Relaxed structures: Fm-3m NaBr(100) on P-62m CaAgAs(10-10)

5 cells of NaBr(100) on 3 of CaAgAs(10-10), with [011] along [0001]; the film is strained by +3.4% and +2.4% in the plane and −0.9% along its normal. The learned potential PET-MAD placed the film on the substrate, for up to three pairs of terminations. DFT then relaxed up to 6 Å on each side of the interface, with the rest of the substrate held and the rest of the film rigid, and the same atoms of each slab alone.

The interface (36 Ag, 36 As, 35 Br, 36 Ca and 35 Na atoms), relaxed in r2SCAN+rVV10:
178
Lattice="4.2642 0 0 0 21.5411 0 0 0 57.6" pbc="T T F"
Ag 2.128 1.228 7.072
Ag 2.128 8.409 7.072
Ag 2.128 15.589 7.072
As 2.134 3.754 7.3
As 2.134 10.934 7.3
As 2.134 18.115 7.3
Ca 0.002 5.638 7.668
Ca 0.002 12.818 7.668
Ca 0.002 19.998 7.668
Ca 4.261 2.271 8.898
Ca 4.261 9.451 8.898
Ca 4.261 16.632 8.898
As 2.131 7.157 9.342
As 2.131 14.337 9.342
As 2.131 21.518 9.342
Ag 2.128 4.495 9.895
Ag 2.128 11.676 9.895
Ag 2.128 18.856 9.895
Ag 2.133 1.818 11.421
Ca 4.263 6.577 11.401
Ag 2.133 8.998 11.421
Ca 4.263 13.757 11.401
Ag 2.133 16.179 11.421
Ca 4.263 20.938 11.401
As 4.264 3.614 11.476
As 4.264 10.794 11.476
As 4.264 17.974 11.476
Ag 2.132 4.486 12.951
Ag 2.132 11.667 12.951
Ag 2.132 18.847 12.951
As 2.132 0 13.472
As 2.132 7.18 13.472
As 2.132 14.361 13.472
Ca 0 2.104 13.973
Ca 0 9.285 13.973
Ca 0 16.465 13.973
Ca 0 5.695 15.044
Ca 0 12.875 15.044
Ca 0 20.055 15.044
As 2.132 3.59 15.545
As 2.132 10.771 15.545
As 2.132 17.951 15.545
Ag 2.132 0.896 16.066
Ag 2.132 8.076 16.066
Ag 2.132 15.257 16.066
As 0 0 17.617
Ca 0 2.971 17.617
Ag 2.132 5.388 17.617
As 0 7.18 17.617
Ca 0 10.152 17.617
Ag 2.132 12.569 17.617
As 0 14.361 17.617
Ca 0 17.332 17.617
Ag 2.132 19.749 17.617
Ag 2.132 0.896 19.169
Ag 2.132 8.076 19.169
Ag 2.132 15.257 19.169
As 2.132 3.59 19.69
As 2.132 10.771 19.69
As 2.132 17.951 19.69
Ca 0 5.695 20.191
Ca 0 12.875 20.191
Ca 0 20.055 20.191
Ca 0 2.104 21.263
Ca 0 9.285 21.263
Ca 0 16.465 21.263
As 2.132 0 21.763
As 2.132 7.18 21.763
As 2.132 14.361 21.763
Ag 2.132 4.486 22.284
Ag 2.132 11.667 22.284
Ag 2.132 18.847 22.284
Ag 2.132 1.798 23.836
As 0 3.59 23.836
Ca 0 6.562 23.836
Ag 2.132 8.979 23.836
As 0 10.771 23.836
Ca 0 13.742 23.836
Ag 2.132 16.159 23.836
As 0 17.951 23.836
Ca 0 20.922 23.836
Ag 2.132 4.486 25.388
Ag 2.132 11.667 25.388
Ag 2.132 18.847 25.388
As 2.133 7.172 25.879
As 2.132 14.37 25.875
As 2.133 21.529 25.887
Ca 0.002 2.081 26.423
Ca 0.001 9.238 26.393
Ca 0 16.464 26.412
Ca 4.264 12.87 27.389
Ca 0.002 5.739 27.497
Ca 0.002 20.065 27.508
As 2.133 10.713 27.933
As 2.134 3.588 28.032
As 2.133 17.896 28.085
Ag 2.134 0.918 28.494
Ag 2.134 8.121 28.508
Ag 2.131 15.244 28.47
Ag 2.129 12.696 29.622
Ag 2.136 5.659 29.794
Ag 2.135 19.965 29.829
As 0.004 0.052 30.011
Ca 0.002 2.939 30.003
Ca 0.001 10.251 29.987
As 0.004 7.297 30.068
As 4.261 14.23 30.052
Ca 0.002 17.138 30.072
Br 2.143 10.89 32.231
Na 2.112 14.099 32.2
Br 2.146 3.202 32.34
Br 2.145 17.011 32.348
Na 0.018 5.48 32.674
Na 0.023 0.912 32.863
Na 0.019 8.892 33.054
Na 0.021 18.871 33.192
Br 2.154 20.651 33.307
Br 2.151 7.134 33.389
Br 0.06 13.921 35.488
Na 2.171 11.686 35.776
Na 2.177 16.084 35.828
Br 0.031 1.086 35.915
Na 2.164 3.159 35.901
Br 0.032 5.158 35.938
Br 0.035 9.636 35.907
Br 0.038 18.169 35.95
Na 2.169 7.318 36.079
Na 2.163 20.479 36.05
Na 0.04 0.971 38.841
Br 2.172 3.125 38.841
Na 0.04 5.279 38.841
Br 2.172 7.434 38.841
Na 0.04 9.588 38.841
Br 2.172 11.742 38.841
Na 0.04 13.896 38.841
Br 2.172 16.05 38.841
Na 0.04 18.204 38.841
Br 2.172 20.358 38.841
Br 0.04 0.971 41.758
Na 2.172 3.125 41.758
Br 0.04 5.279 41.758
Na 2.172 7.434 41.758
Br 0.04 9.588 41.758
Na 2.172 11.742 41.758
Br 0.04 13.896 41.758
Na 2.172 16.05 41.758
Br 0.04 18.204 41.758
Na 2.172 20.358 41.758
Na 0.04 0.971 44.675
Br 2.172 3.125 44.675
Na 0.04 5.279 44.675
Br 2.172 7.434 44.675
Na 0.04 9.588 44.675
Br 2.172 11.742 44.675
Na 0.04 13.896 44.675
Br 2.172 16.05 44.675
Na 0.04 18.204 44.675
Br 2.172 20.358 44.675
Br 0.037 0.967 47.58
Na 2.182 3.129 47.617
Br 0.037 5.276 47.58
Na 2.182 7.437 47.617
Br 0.037 9.584 47.58
Na 2.182 11.745 47.617
Br 0.037 13.892 47.58
Na 2.182 16.053 47.617
Br 0.037 18.2 47.58
Na 2.182 20.362 47.617
Na 0.043 0.969 50.452
Na 0.043 5.277 50.452
Na 0.043 9.585 50.452
Na 0.043 13.893 50.452
Na 0.043 18.201 50.452
Br 2.172 3.12 50.57
Br 2.172 7.428 50.57
Br 2.172 11.736 50.57
Br 2.172 16.045 50.57
Br 2.172 20.353 50.57

The strained slab of Fm-3m NaBr(100) alone (35 Br and 35 Na atoms), relaxed in r2SCAN+rVV10:
70
Lattice="4.2642 0 0 0 21.5411 0 0 0 30.72" pbc="T T F"
Br 2.181 3.086 6.548
Br 2.181 7.394 6.548
Br 2.181 11.702 6.548
Br 2.181 16.01 6.548
Br 2.181 20.318 6.548
Na 0.05 0.932 6.665
Na 0.05 5.24 6.665
Na 0.05 9.548 6.665
Na 0.05 13.857 6.665
Na 0.05 18.165 6.665
Br 0.046 0.933 9.54
Na 2.179 3.086 9.504
Br 0.046 5.241 9.54
Na 2.179 7.395 9.504
Br 0.046 9.549 9.54
Na 2.179 11.703 9.504
Br 0.046 13.857 9.54
Na 2.179 16.011 9.504
Br 0.046 18.166 9.54
Na 2.179 20.319 9.504
Na 0.046 0.935 12.443
Br 2.178 3.09 12.443
Na 0.046 5.244 12.443
Br 2.178 7.398 12.443
Na 0.046 9.552 12.443
Br 2.178 11.706 12.443
Na 0.046 13.86 12.443
Br 2.178 16.014 12.443
Na 0.046 18.168 12.443
Br 2.178 20.322 12.443
Br 0.046 0.935 15.361
Na 2.178 3.09 15.361
Br 0.046 5.244 15.361
Na 2.178 7.398 15.361
Br 0.046 9.552 15.361
Na 2.178 11.706 15.361
Br 0.046 13.86 15.361
Na 2.178 16.014 15.361
Br 0.046 18.168 15.361
Na 2.178 20.322 15.361
Na 0.046 0.935 18.278
Br 2.178 3.09 18.278
Na 0.046 5.244 18.278
Br 2.178 7.398 18.278
Na 0.046 9.552 18.278
Br 2.178 11.706 18.278
Na 0.046 13.86 18.278
Br 2.178 16.014 18.278
Na 0.046 18.168 18.278
Br 2.178 20.322 18.278
Br 0.044 0.932 21.182
Na 2.189 3.093 21.22
Br 0.044 5.24 21.182
Na 2.189 7.401 21.22
Br 0.044 9.548 21.182
Na 2.189 11.709 21.22
Br 0.044 13.856 21.182
Na 2.189 16.018 21.22
Br 0.044 18.164 21.182
Na 2.189 20.326 21.22
Na 0.049 0.933 24.054
Na 0.049 5.241 24.054
Na 0.049 9.549 24.054
Na 0.049 13.858 24.054
Na 0.049 18.166 24.054
Br 2.179 3.084 24.172
Br 2.179 7.392 24.172
Br 2.179 11.701 24.172
Br 2.179 16.009 24.172
Br 2.179 20.317 24.172

The interface (36 Ag, 36 As, 35 Br, 36 Ca and 35 Na atoms), relaxed in r2SCAN+rVV10:
178
Lattice="4.2642 0 0 0 21.5411 0 0 0 57.6" pbc="T T F"
As 0.001 0.005 7.152
Ca 4.263 2.899 7.24
As 0.001 7.186 7.152
Ca 4.263 10.079 7.24
As 0.001 14.366 7.152
Ca 4.263 17.259 7.24
Ag 2.132 5.588 7.408
Ag 2.132 12.768 7.408
Ag 2.132 19.948 7.408
Ag 2.127 0.902 8.701
Ag 2.127 8.082 8.701
Ag 2.127 15.263 8.701
As 2.132 3.571 9.153
As 2.132 10.751 9.153
As 2.132 17.932 9.153
Ca 4.263 5.732 9.753
Ca 4.263 12.912 9.753
Ca 4.263 20.093 9.753
Ca 4.263 2.072 10.796
Ca 4.263 9.253 10.796
Ca 4.263 16.433 10.796
As 2.131 7.178 11.318
As 2.131 14.358 11.318
As 2.131 21.539 11.318
Ag 2.132 4.486 11.805
Ag 2.132 11.667 11.805
Ag 2.132 18.847 11.805
Ag 2.132 1.798 13.357
As 0 3.59 13.357
Ca 0 6.562 13.357
Ag 2.132 8.979 13.357
As 0 10.771 13.357
Ca 0 13.742 13.357
Ag 2.132 16.159 13.357
As 0 17.951 13.357
Ca 0 20.922 13.357
Ag 2.132 4.486 14.909
Ag 2.132 11.667 14.909
Ag 2.132 18.847 14.909
As 2.132 0 15.43
As 2.132 7.18 15.43
As 2.132 14.361 15.43
Ca 0 2.104 15.93
Ca 0 9.285 15.93
Ca 0 16.465 15.93
Ca 0 5.695 17.002
Ca 0 12.875 17.002
Ca 0 20.055 17.002
As 2.132 3.59 17.503
As 2.132 10.771 17.503
As 2.132 17.951 17.503
Ag 2.132 0.896 18.024
Ag 2.132 8.076 18.024
Ag 2.132 15.257 18.024
As 0 0 19.575
Ca 0 2.971 19.575
Ag 2.132 5.388 19.575
As 0 7.18 19.575
Ca 0 10.152 19.575
Ag 2.132 12.569 19.575
As 0 14.361 19.575
Ca 0 17.332 19.575
Ag 2.132 19.749 19.575
Ag 2.132 0.896 21.127
Ag 2.132 8.076 21.127
Ag 2.132 15.257 21.127
As 2.132 3.59 21.648
As 2.132 10.771 21.648
As 2.132 17.951 21.648
Ca 0 5.695 22.149
Ca 0 12.875 22.149
Ca 0 20.055 22.149
Ca 0 2.104 23.22
Ca 0 9.285 23.22
Ca 0 16.465 23.22
As 2.132 0 23.721
As 2.132 7.18 23.721
As 2.132 14.361 23.721
Ag 2.132 4.486 24.242
Ag 2.132 11.667 24.242
Ag 2.132 18.847 24.242
As 0.002 3.609 25.74
As 0.003 10.776 25.74
As 0.002 17.965 25.732
Ag 2.134 1.819 25.767
Ca 0.002 6.563 25.814
Ag 2.135 8.975 25.776
Ca 0.002 13.729 25.828
Ag 2.134 16.149 25.775
Ca 0.002 20.939 25.797
Ag 2.135 4.506 27.341
Ag 2.137 11.679 27.299
Ag 2.136 18.894 27.277
As 2.135 21.535 27.842
As 2.137 7.154 27.881
As 2.136 14.315 27.912
Ca 0.002 2.268 28.319
Ca 0.006 9.377 28.323
Ca 0.004 16.625 28.303
Ca 0.007 5.668 29.561
Ca 0.007 20.063 29.569
Ca 0.008 12.773 29.679
As 2.14 10.827 29.811
As 2.14 18.116 29.821
As 2.139 3.709 29.926
Ag 2.13 1.153 30.141
Ag 2.135 15.597 30.143
Ag 2.138 8.276 30.262
Br 0.013 7.433 32.111
Br 0.035 21.154 32.364
Na 2.175 10.641 32.621
Na 2.154 5.382 32.697
Na 2.166 18.665 32.675
Br 0.034 12.698 32.827
Na 2.164 1.776 32.994
Br 0.035 16.631 33.032
Na 2.169 14.707 33.124
Br 0.027 3.61 33.238
Br 2.172 10.178 35.573
Na 0.038 7.994 35.738
Br 2.173 18.891 35.723
Br 2.169 5.97 35.778
Na 0.041 12.396 35.79
Na 0.04 20.977 35.768
Br 2.171 1.495 35.868
Na 0.04 3.751 35.947
Br 2.172 14.495 35.923
Na 0.042 16.725 35.854
Na 2.173 1.595 38.737
Br 0.041 3.749 38.737
Na 2.173 5.903 38.737
Br 0.041 8.057 38.737
Na 2.173 10.211 38.737
Br 0.041 12.365 38.737
Na 2.173 14.519 38.737
Br 0.041 16.673 38.737
Na 2.173 18.828 38.737
Br 0.041 20.982 38.737
Br 2.173 1.595 41.654
Na 0.041 3.749 41.654
Br 2.173 5.903 41.654
Na 0.041 8.057 41.654
Br 2.173 10.211 41.654
Na 0.041 12.365 41.654
Br 2.173 14.519 41.654
Na 0.041 16.673 41.654
Br 2.173 18.828 41.654
Na 0.041 20.982 41.654
Na 2.173 1.595 44.571
Br 0.041 3.749 44.571
Na 2.173 5.903 44.571
Br 0.041 8.057 44.571
Na 2.173 10.211 44.571
Br 0.041 12.365 44.571
Na 2.173 14.519 44.571
Br 0.041 16.673 44.571
Na 2.173 18.828 44.571
Br 0.041 20.982 44.571
Br 2.171 1.591 47.476
Na 0.052 3.752 47.513
Br 2.171 5.899 47.476
Na 0.052 8.06 47.513
Br 2.171 10.207 47.476
Na 0.052 12.369 47.513
Br 2.171 14.515 47.476
Na 0.052 16.677 47.513
Br 2.171 18.824 47.476
Na 0.052 20.985 47.513
Na 2.176 1.592 50.347
Na 2.176 5.9 50.347
Na 2.176 10.209 50.347
Na 2.176 14.517 50.347
Na 2.176 18.825 50.347
Br 0.042 3.743 50.466
Br 0.042 8.052 50.466
Br 0.042 12.36 50.466
Br 0.042 16.668 50.466
Br 0.042 20.976 50.466

The interface (36 Ag, 36 As, 35 Br, 36 Ca and 35 Na atoms), relaxed in r2SCAN+rVV10:
178
Lattice="4.2642 0 0 0 21.5411 0 0 0 57.6" pbc="T T F"
Ca 4.262 1.94 6.854
Ca 4.262 9.12 6.854
Ca 4.262 16.301 6.854
As 2.13 0.12 7.244
As 2.13 7.3 7.244
As 2.13 14.481 7.244
Ag 2.128 4.766 7.983
Ag 2.128 11.946 7.983
Ag 2.128 19.126 7.983
As 4.262 3.612 9.273
Ca 4.262 6.623 9.277
As 4.262 10.793 9.273
Ca 4.262 13.804 9.277
As 4.262 17.973 9.273
Ca 4.262 20.984 9.277
Ag 2.131 1.835 9.35
Ag 2.131 9.016 9.35
Ag 2.131 16.196 9.35
Ag 2.132 4.492 10.893
Ag 2.132 11.672 10.893
Ag 2.132 18.852 10.893
As 2.131 0.01 11.413
As 2.131 7.19 11.413
As 2.131 14.371 11.413
Ca 0 2.104 11.88
Ca 0 9.285 11.88
Ca 0 16.465 11.88
Ca 0 5.695 12.952
Ca 0 12.875 12.952
Ca 0 20.055 12.952
As 2.132 3.59 13.453
As 2.132 10.771 13.453
As 2.132 17.951 13.453
Ag 2.132 0.896 13.974
Ag 2.132 8.076 13.974
Ag 2.132 15.257 13.974
As 0 0 15.526
Ca 0 2.971 15.526
Ag 2.132 5.388 15.526
As 0 7.18 15.526
Ca 0 10.152 15.526
Ag 2.132 12.569 15.526
As 0 14.361 15.526
Ca 0 17.332 15.526
Ag 2.132 19.749 15.526
Ag 2.132 0.896 17.077
Ag 2.132 8.076 17.077
Ag 2.132 15.257 17.077
As 2.132 3.59 17.598
As 2.132 10.771 17.598
As 2.132 17.951 17.598
Ca 0 5.695 18.099
Ca 0 12.875 18.099
Ca 0 20.055 18.099
Ca 0 2.104 19.171
Ca 0 9.285 19.171
Ca 0 16.465 19.171
As 2.132 0 19.671
As 2.132 7.18 19.671
As 2.132 14.361 19.671
Ag 2.132 4.486 20.192
Ag 2.132 11.667 20.192
Ag 2.132 18.847 20.192
Ag 2.132 1.798 21.744
As 0 3.59 21.744
Ca 0 6.562 21.744
Ag 2.132 8.979 21.744
As 0 10.771 21.744
Ca 0 13.742 21.744
Ag 2.132 16.159 21.744
As 0 17.951 21.744
Ca 0 20.922 21.744
Ag 2.132 4.486 23.296
Ag 2.132 11.667 23.296
Ag 2.132 18.847 23.296
As 2.132 0 23.817
As 2.132 7.18 23.817
As 2.132 14.361 23.817
Ca 0 2.104 24.317
Ca 0 9.285 24.317
Ca 0 16.465 24.317
Ca 0 5.684 25.4
Ca 0 12.87 25.409
Ca 0 20.038 25.381
As 2.132 3.593 25.863
As 2.132 10.759 25.868
As 2.132 17.946 25.878
Ag 2.132 0.895 26.343
Ag 2.132 8.036 26.377
Ag 2.132 15.244 26.394
As 0 0.03 27.939
Ag 2.132 12.584 27.921
Ag 2.132 19.781 27.93
Ca 0.001 3.022 27.986
Ag 2.132 5.394 27.958
As 0 7.126 28.042
Ca 0 10.125 27.978
As 0 14.379 28.042
Ca 0 17.393 28.031
Ag 2.133 1.119 29.25
Ag 2.132 8.253 29.302
Ag 2.132 15.548 29.332
As 2.133 3.647 30.017
As 2.131 10.806 29.968
As 2.132 18.115 30.051
Ca 0 12.637 30.42
Ca 0 19.996 30.397
Ca 0.002 5.465 30.567
Na 2.137 2.041 32.603
Br 0.007 7.814 32.779
Na 2.166 10.15 32.785
Br 0.009 21.201 32.995
Na 2.132 18.683 33.124
Br 4.261 12.723 33.255
Br 0.001 16.745 33.349
Br 0.005 4.022 33.353
Na 2.132 14.849 33.367
Na 2.138 5.941 33.512
Br 2.137 10.297 35.899
Br 2.136 1.744 36.048
Na 0.004 21.171 36.043
Na 0.005 8.206 36.078
Na 0.007 12.511 36.144
Br 2.136 19.025 36.082
Na 0.004 3.809 36.194
Br 2.136 6.109 36.238
Br 2.136 14.631 36.21
Na 0.003 16.857 36.179
Na 2.136 1.748 39.049
Br 0.004 3.902 39.049
Na 2.136 6.056 39.049
Br 0.004 8.21 39.049
Na 2.136 10.364 39.049
Br 0.004 12.518 39.049
Na 2.136 14.672 39.049
Br 0.004 16.826 39.049
Na 2.136 18.981 39.049
Br 0.004 21.135 39.049
Br 2.136 1.748 41.966
Na 0.004 3.902 41.966
Br 2.136 6.056 41.966
Na 0.004 8.21 41.966
Br 2.136 10.364 41.966
Na 0.004 12.518 41.966
Br 2.136 14.672 41.966
Na 0.004 16.826 41.966
Br 2.136 18.981 41.966
Na 0.004 21.135 41.966
Na 2.136 1.748 44.884
Br 0.004 3.902 44.884
Na 2.136 6.056 44.884
Br 0.004 8.21 44.884
Na 2.136 10.364 44.884
Br 0.004 12.518 44.884
Na 2.136 14.672 44.884
Br 0.004 16.826 44.884
Na 2.136 18.981 44.884
Br 0.004 21.135 44.884
Br 2.134 1.744 47.788
Na 0.015 3.905 47.825
Br 2.134 6.052 47.788
Na 0.015 8.214 47.825
Br 2.134 10.36 47.788
Na 0.015 12.522 47.825
Br 2.134 14.668 47.788
Na 0.015 16.83 47.825
Br 2.134 18.977 47.788
Na 0.015 21.138 47.825
Na 2.139 1.745 50.66
Na 2.139 6.053 50.66
Na 2.139 10.362 50.66
Na 2.139 14.67 50.66
Na 2.139 18.978 50.66
Br 0.005 3.897 50.778
Br 0.005 8.205 50.778
Br 0.005 12.513 50.778
Br 0.005 16.821 50.778
Br 0.005 21.129 50.778
